Relaxed surfaces of OsPt4Ir3Si4 (P-43m)

Miller indices refer to the conventional cell with roughly a = 5.6 Å. A slab's termination, or an adsorbate's site, needn't be the most stable one. Unless it was free, the lattice is the bulk crystal's, which may come from another functional.

A (111) slab (9 Ir, 3 Os, 12 Pt and 12 Si atoms), relaxed in RPBE with the first 20 atoms held:
36
Lattice="8.0746 0 0 4.0373 6.9928 0 0 0 22.6211" pbc="T T F"
Pt 6.078 3.509 6.013
Pt 10.071 3.509 6.013
Pt 8.075 6.967 6.013
Pt 0 0 6.06
Si 2.038 1.177 6.765
Si 6.037 1.177 6.765
Si 4.037 4.64 6.765
Si 8.075 4.662 6.778
Os 4.037 2.331 7.582
Ir 8.075 2.331 7.603
Ir 6.056 5.827 7.603
Ir 10.093 5.827 7.603
Pt 2.019 1.165 9.236
Pt 6.056 1.165 9.236
Pt 4.037 4.662 9.236
Pt 8.075 4.662 9.236
Si 4.037 2.331 10.047
Si 8.075 2.318 10.065
Si 6.045 5.834 10.065
Si 10.104 5.834 10.065
Os 0 0 10.862
Ir 4.037 0 10.875
Ir 2.018 3.497 10.875
Ir 6.056 3.497 10.875
Pt 4.037 2.331 12.489
Pt 8.075 2.361 12.493
Pt 6.082 5.813 12.493
Pt 10.068 5.813 12.493
Si 0 0 13.318
Si 6.064 3.501 13.401
Si 10.086 3.501 13.401
Si 8.075 6.984 13.401
Ir 2.006 1.158 14.057
Ir 6.069 1.158 14.057
Ir 4.037 4.677 14.057
Os 8.075 4.662 14.145

A (111) slab with C added as an adsorbate (1 C, 9 Ir, 3 Os, 12 Pt and 12 Si atoms), relaxed in RPBE with the first 20 atoms held:
37
Lattice="8.0746 0 0 4.0373 6.9928 0 0 0 22.6211" pbc="T T F"
Pt 6.078 3.509 6.013
Pt 10.071 3.509 6.013
Pt 8.075 6.967 6.013
Pt 0 0 6.06
Si 2.038 1.177 6.765
Si 6.037 1.177 6.765
Si 4.037 4.64 6.765
Si 8.075 4.662 6.778
Os 4.037 2.331 7.582
Ir 8.075 2.331 7.603
Ir 6.056 5.827 7.603
Ir 10.093 5.827 7.603
Pt 2.019 1.165 9.236
Pt 6.056 1.165 9.236
Pt 4.037 4.662 9.236
Pt 8.075 4.662 9.236
Si 4.037 2.331 10.047
Si 8.075 2.318 10.065
Si 6.045 5.834 10.065
Si 10.104 5.834 10.065
Ir 4.039 0.007 10.888
Ir 6.05 3.502 10.854
Ir 10.097 3.523 10.907
Os 12.104 6.982 10.89
Pt 8.103 2.343 12.435
Pt 4.035 2.314 12.525
Pt 6.114 5.836 12.537
Pt 9.977 5.883 12.64
Si 5.963 3.559 13.248
Si 4.049 6.973 13.329
Si 10.104 3.518 13.404
Si 4.002 0.045 13.452
Ir 1.989 1.187 14.093
Ir 4.015 4.692 14.083
Ir 6.239 1.321 14.21
Os 8 4.412 14.284
C 7.077 2.914 14.918

A (111) slab with C added as an adsorbate (1 C, 9 Ir, 3 Os, 12 Pt and 12 Si atoms), relaxed in RPBE with the first 20 atoms held:
37
Lattice="8.0746 0 0 4.0373 6.9928 0 0 0 22.6211" pbc="T T F"
Pt 6.078 3.509 6.013
Pt 10.071 3.509 6.013
Pt 8.075 6.967 6.013
Pt 0 0 6.06
Si 2.038 1.177 6.765
Si 6.037 1.177 6.765
Si 4.037 4.64 6.765
Si 8.075 4.662 6.778
Os 4.037 2.331 7.582
Ir 8.075 2.331 7.603
Ir 6.056 5.827 7.603
Ir 10.093 5.827 7.603
Pt 2.019 1.165 9.236
Pt 6.056 1.165 9.236
Pt 4.037 4.662 9.236
Pt 8.075 4.662 9.236
Si 4.037 2.331 10.047
Si 8.075 2.318 10.065
Si 6.045 5.834 10.065
Si 10.104 5.834 10.065
Os 0 0 10.852
Ir 6.062 3.5 10.885
Ir 10.087 3.5 10.885
Ir 8.074 6.985 10.885
Pt 4.037 2.331 12.476
Pt 8.074 2.327 12.518
Pt 6.052 5.829 12.518
Pt 10.096 5.829 12.518
Si 0 0 13.355
Si 4.037 0.038 13.384
Si 2.051 3.477 13.384
Si 6.023 3.478 13.384
Ir 2.024 1.168 14.079
Ir 6.05 1.169 14.079
Ir 4.037 4.655 14.079
Os 8.075 4.662 14.107
C 8.077 4.663 15.819
